Relaxed structures: In0.0625Al0.1875Ga0.75As0.1875Sb0.8125/Al0.1875Ga0.8125Sb on Al0.5625Ga0.4375Sb(001)

Each layer is strained to the substrate's lattice, and an alloy is one quasirandom cell.

Bulk In0.0625Al0.1875Ga0.75As0.1875Sb0.8125, strained in its (001) plane (3 Al, 3 As, 12 Ga, 1 In and 13 Sb atoms), relaxed in r2SCAN+rVV10:
32
Lattice="8.6833 0 0 0 8.6833 0 0 0 11.9669" pbc="T T T"
In 0.113 0.001 0.802
Al 4.212 0 0.823
Ga 0.103 4.342 0.827
Ga 4.242 4.341 0.82
As 2.173 4.341 2.24
Sb 6.516 4.343 2.236
As 2.258 0 2.331
Sb 6.433 8.682 2.321
Ga 2.189 2.193 3.619
Ga 2.19 6.49 3.617
Ga 6.507 2.208 3.785
Ga 6.507 6.475 3.783
Sb 0.049 2.186 5.212
Sb 4.299 2.207 5.228
Sb 0.048 6.496 5.208
Sb 4.302 6.474 5.223
Ga 0.02 8.679 6.706
Al 4.326 8.679 6.708
Ga 0.11 4.344 6.773
Ga 4.23 4.344 6.776
Sb 6.523 0 8.239
Sb 6.499 4.341 8.198
As 2.182 4.35 8.192
Sb 2.163 8.675 8.236
Al 2.181 2.303 9.611
Ga 2.181 6.394 9.626
Ga 6.493 2.196 9.755
Ga 6.494 6.486 9.751
Sb 4.288 2.189 11.243
Sb 0.04 2.279 11.171
Sb 0.043 6.406 11.17
Sb 4.286 6.492 11.241

Bulk Al0.1875Ga0.8125Sb, strained in its (001) plane (Al0.1875Ga0.8125Sb), relaxed in r2SCAN+rVV10:
{"group": "Pmm2", "cell": {"a": 8.683, "b": 8.683, "c": 12.213}, "sites": [["Al", "1a", 0, 0, 0.0625], ["Al", "1a", 0, 0, 0.5623], ["Al", "1b", 0, 0.5, 0.5623], ["Ga", "1b", 0, 0.5, 0.0624], ["Ga", "1c", 0.5, 0, 0.0626], ["Ga", "1c", 0.5, 0, 0.5626], ["Ga", "1d", 0.5, 0.5, 0.0625], ["Ga", "1d", 0.5, 0.5, 0.5626], ["Ga", "4i", 0.2509, 0.2503, 0.3122], ["Ga", "4i", 0.2509, 0.2503, 0.8129], ["Sb", "2e", 0.2511, 0, 0.6882], ["Sb", "2e", 0.2513, 0, 0.1879], ["Sb", "2f", 0.2503, 0.5, 0.1872], ["Sb", "2f", 0.2513, 0.5, 0.6879], ["Sb", "2g", 0, 0.25, 0.4361], ["Sb", "2g", 0, 0.2511, 0.9369], ["Sb", "2h", 0.5, 0.2501, 0.9381], ["Sb", "2h", 0.5, 0.2502, 0.4378]]}

A superlattice of the two layers (8 Al, 5 As, 38 Ga, 2 In and 43 Sb atoms), relaxed in r2SCAN:
96
Lattice="8.6833 0 0 0 8.6833 0 0 0 36.2679" pbc="T T T"
In 0.096 0 0.801
Al 4.227 0 0.822
Ga 0.112 4.341 0.777
Ga 4.231 4.341 0.783
As 2.17 4.341 2.211
Sb 6.517 4.339 2.196
As 2.256 0 2.309
Sb 6.431 0 2.33
Ga 2.189 2.193 3.602
Ga 2.189 6.489 3.601
Ga 6.506 2.218 3.769
Ga 6.506 6.463 3.763
Sb 0.048 2.19 5.196
Sb 4.299 2.21 5.214
Sb 0.046 6.491 5.191
Sb 4.302 6.47 5.208
Ga 0.02 8.679 6.686
Al 4.326 8.679 6.691
Ga 0.112 4.344 6.761
Ga 4.229 4.344 6.767
Sb 6.524 0 8.223
As 2.18 4.349 8.181
Sb 6.5 4.34 8.188
Sb 2.163 8.676 8.218
Al 2.181 2.301 9.596
Ga 2.182 6.394 9.612
Ga 6.495 2.196 9.741
Ga 6.495 6.486 9.737
Sb 4.286 2.19 11.228
Sb 0.044 2.281 11.16
Sb 0.047 6.406 11.159
Sb 4.286 6.492 11.226
In 0.124 0.001 12.754
Al 4.205 0 12.769
Ga 0.106 4.343 12.789
Ga 4.242 4.342 12.773
As 2.182 4.342 14.204
Sb 6.51 4.345 14.199
Sb 6.431 8.681 14.243
As 2.263 0.001 14.297
Ga 2.2 2.195 15.591
Ga 2.2 6.489 15.591
Ga 6.502 2.187 15.721
Ga 6.503 6.497 15.724
Sb 0.038 2.18 17.154
Sb 4.319 2.188 17.198
Sb 0.039 6.504 17.155
Sb 4.319 6.496 17.199
Al 0.026 0 18.689
Ga 4.321 0 18.7
Ga 0.026 4.342 18.691
Ga 4.324 4.342 18.727
Sb 2.181 0 20.249
Sb 6.506 0 20.204
Sb 6.521 4.342 20.208
Sb 2.169 4.342 20.252
Ga 6.507 2.171 21.737
Ga 6.507 6.512 21.737
Ga 2.178 2.171 21.764
Ga 2.178 6.512 21.764
Sb 4.348 2.173 23.284
Sb 8.678 2.169 23.266
Sb 4.348 6.511 23.284
Sb 8.678 6.514 23.266
Ga 4.345 0 24.811
Al 8.68 0 24.802
Ga 4.345 4.342 24.811
Al 8.68 4.342 24.802
Sb 2.176 0 26.338
Sb 6.507 0 26.338
Sb 2.179 4.342 26.338
Sb 6.504 4.342 26.338
Ga 2.177 2.171 27.866
Ga 6.505 2.171 27.859
Ga 2.177 6.512 27.866
Ga 6.505 6.512 27.859
Sb 4.347 2.163 29.388
Sb 8.676 2.176 29.383
Sb 4.347 6.52 29.388
Sb 8.676 6.507 29.383
Ga 4.348 0 30.925
Al 8.671 0 30.924
Ga 4.348 4.342 30.889
Ga 8.674 4.342 30.914
Sb 2.177 -0.001 32.436
Sb 2.189 4.341 32.395
Sb 6.491 4.342 32.44
Sb 6.5 0 32.487
Ga 2.191 2.189 33.929
Ga 2.19 6.493 33.93
Ga 6.484 2.192 33.999
Ga 6.484 6.49 33.999
Sb 0.032 2.256 35.439
Sb 0.031 6.426 35.44
Sb 4.299 2.172 35.528
Sb 4.299 6.51 35.529
